Relaxed crystal structures

MgSnBr4 (C2/m), relaxed in r2SCAN+rVV10:
{"group": "C2/m", "cell": {"a": 14.285, "b": 4.007, "c": 7.255, "beta": 118.65}, "sites": [["Mg", "2a", 0, 0, 0], ["Sn", "2d", 0, 0.5, 0.5], ["Br", "4i", 0.1271, 0, 0.8252], ["Br", "4i", 0.3789, 0, 0.7397]]}

SnBr4 (P21/c), relaxed in r2SCAN+rVV10:
{"group": "P2_1/c", "cell": {"a": 10.202, "b": 6.887, "c": 10.315, "beta": 101.9}, "sites": [["Sn", "4e", 0.2528, 0.9199, 0.1292], ["Br", "4e", 0.4445, 0.9233, 0.3178], ["Br", "4e", 0.0632, 0.0879, 0.1932], ["Br", "4e", 0.3126, 0.0906, 0.9409], ["Br", "4e", 0.187, 0.5842, 0.0676]]}

MgPdBr6 (R3), relaxed in r2SCAN+rVV10:
{"group": "R3", "cell": {"a": 6.467, "c": 18.147}, "sites": [["Pd", "3a", 0, 0, 0], ["Mg", "3a", 0, 0, 0.331], ["Br", "9b", 0.3055, -0.0124, 0.0803], ["Br", "9b", 0.3117, 0.3116, 0.9194]]}

MgPdBr6 (R3), relaxed in vdW-DF-cx:
{"group": "R3", "cell": {"a": 6.471, "c": 18.122}, "sites": [["Pd", "3a", 0, 0, 0], ["Mg", "3a", 0, 0, 0.3307], ["Br", "9b", 0.3055, -0.0118, 0.0807], ["Br", "9b", 0.3126, 0.3102, 0.919]]}

MgRuBr4 (Fdd2), relaxed in r2SCAN+rVV10:
{"group": "Fdd2", "cell": {"a": 11.744, "b": 12.44, "c": 7.713}, "sites": [["Ru", "8a", 0, 0, 0], ["Mg", "8a", 0, 0, 0.4953], ["Br", "16b", 0.13, 0.1677, 0.0032], ["Br", "16b", 0.1302, 0.1725, 0.4903]]}

MgPdBr6 (R-3), relaxed in r2SCAN+rVV10:
{"group": "R-3", "cell": {"a": 6.386, "c": 17.495}, "sites": [["Pd", "3a", 0, 0, 0], ["Mg", "3b", 0, 0, 0.5], ["Br", "18f", 0.327, 0.3149, 0.0817]]}

MgTiBr6 (R-3), relaxed in r2SCAN+rVV10:
{"group": "R-3", "cell": {"a": 6.452, "c": 17.615}, "sites": [["Ti", "3a", 0, 0, 0], ["Mg", "3b", 0, 0, 0.5], ["Br", "18f", 0.3213, 0.3189, 0.0811]]}

MgPdBr6 (Pnn2), relaxed in r2SCAN+rVV10:
{"group": "Pnn2", "cell": {"a": 6.101, "b": 6.48, "c": 10.857}, "sites": [["Pd", "2a", 0, 0, 0], ["Mg", "2b", 0, 0.5, 0.824], ["Br", "4c", 0.239, 0.3097, -0.003], ["Br", "4c", 0.2302, 0.8386, 0.8371], ["Br", "4c", 0.2233, 0.8238, 0.162]]}

MgPdBr6 (Pnn2), relaxed in r2SCAN+rVV10:
{"group": "Pnn2", "cell": {"a": 5.982, "b": 6.239, "c": 11.185}, "sites": [["Pd", "2a", 0, 0, 0], ["Mg", "2a", 0, 0, 0.3408], ["Br", "4c", 0.2471, 0.3237, 0.0103], ["Br", "4c", 0.2774, 0.3393, 0.3333], ["Br", "4c", 0.2725, 0.3324, 0.6607]]}

MgNiBr6 (Pnn2), relaxed in r2SCAN+rVV10:
{"group": "Pnn2", "cell": {"a": 6.077, "b": 6.384, "c": 10.633}, "sites": [["Ni", "2a", 0, 0, 0], ["Mg", "2b", 0, 0.5, 0.8228], ["Br", "4c", 0.2344, 0.2988, -0.0018], ["Br", "4c", 0.2257, 0.8437, 0.8406], ["Br", "4c", 0.2156, 0.8274, 0.16]]}

ThSnBr6 (P-6), relaxed in r2SCAN+rVV10:
{"group": "P-6", "cell": {"a": 7.905, "c": 4.462}, "sites": [["Th", "1c", "1/3", "2/3", 0], ["Sn", "1f", "2/3", "1/3", 0.5], ["Br", "3j", 0.3843, 0.3115, 0], ["Br", "3k", 0.6138, 0.7107, 0.5]]}

ThSnBr6 (P-1), relaxed in r2SCAN+rVV10:
{"group": "P-1", "cell": {"a": 9.207, "b": 8.081, "c": 8.761, "alpha": 90.02, "beta": 61.69, "gamma": 116.34}, "sites": [["Th", "2i", 0.3469, 0.6694, 0.9589], ["Sn", "2i", 0.31, 0.6639, 0.5047], ["Br", "2i", 0.6143, 0.6974, 0.0621], ["Br", "2i", 0.2918, 0.91, 0.212], ["Br", "2i", 0.0867, 0.3919, 0.3155], ["Br", "2i", 0.6117, 0.7107, 0.5812], ["Br", "2i", 0.3021, 0.9083, 0.7432], ["Br", "2i", 0.0943, 0.3842, 0.8432]]}

MgPtBr6 (Pnn2), relaxed in r2SCAN+rVV10:
{"group": "Pnn2", "cell": {"a": 6.114, "b": 6.501, "c": 10.888}, "sites": [["Pt", "2a", 0, 0, 0], ["Mg", "2b", 0, 0.5, 0.8235], ["Br", "4c", 0.238, 0.3093, -0.0031], ["Br", "4c", 0.2288, 0.839, 0.8378], ["Br", "4c", 0.2231, 0.8246, 0.1608]]}

CaSnBr4 (P21/m), relaxed in r2SCAN+rVV10:
{"group": "P2_1/m", "cell": {"a": 7.968, "b": 4.576, "c": 9.637, "beta": 81.46}, "sites": [["Ca", "2e", 0.225, 0.25, 0.077], ["Sn", "2e", 0.7408, 0.25, 0.4205], ["Br", "2e", 0.1644, 0.25, 0.3985], ["Br", "2e", 0.6228, 0.25, 0.0794], ["Br", "2e", 0.0218, 0.25, 0.8379], ["Br", "2e", 0.4822, 0.25, 0.6486]]}

CaSnBr4 (Pmc21), relaxed in r2SCAN+rVV10:
{"group": "Pmc2_1", "cell": {"a": 4.59, "b": 9.422, "c": 7.942}, "sites": [["Ca", "2a", 0, 0.8438, 0.245], ["Sn", "2b", 0.5, 0.6639, 0.7827], ["Br", "2a", 0, 0.1545, 0.1458], ["Br", "2b", 0.5, 0.3171, 0.8586], ["Br", "2a", 0, 0.593, 0.0131], ["Br", "2b", 0.5, 0.9076, 0.989]]}

PbSnBr4 (Pmc21), relaxed in r2SCAN+rVV10:
{"group": "Pmc2_1", "cell": {"a": 4.598, "b": 9.68, "c": 8.186}, "sites": [["Pb", "2a", 0, 0.8359, 0.238], ["Sn", "2b", 0.5, 0.6767, 0.777], ["Br", "2a", 0, 0.1688, 0.1354], ["Br", "2b", 0.5, 0.3304, 0.8502], ["Br", "2a", 0, 0.5985, 0.006], ["Br", "2b", 0.5, 0.914, 0.9705]]}

MgPdBr6 (C2), relaxed in r2SCAN+rVV10:
{"group": "C2", "cell": {"a": 6.484, "b": 11.144, "c": 6.451, "beta": 108.74}, "sites": [["Pd", "2a", 0, 0.1667, 0], ["Mg", "2a", 0, 0.8328, 0], ["Br", "4c", 0.2258, 0.0087, 0.242], ["Br", "4c", 0.2359, 0.3217, 0.2396], ["Br", "4c", 0.7635, 0.1694, 0.236]]}

MgPdBr6 (Fdd2), relaxed in r2SCAN+rVV10:
{"group": "Fdd2", "cell": {"a": 7.494, "b": 10.61, "c": 22.207}, "sites": [["Pd", "8a", 0, 0, 0], ["Mg", "8a", 0, 0, 0.1676], ["Br", "16b", 0.2355, -0.0056, 0.0791], ["Br", "16b", 0.0053, 0.2343, -0.0015], ["Br", "16b", 0.2396, -0.0013, 0.9224]]}
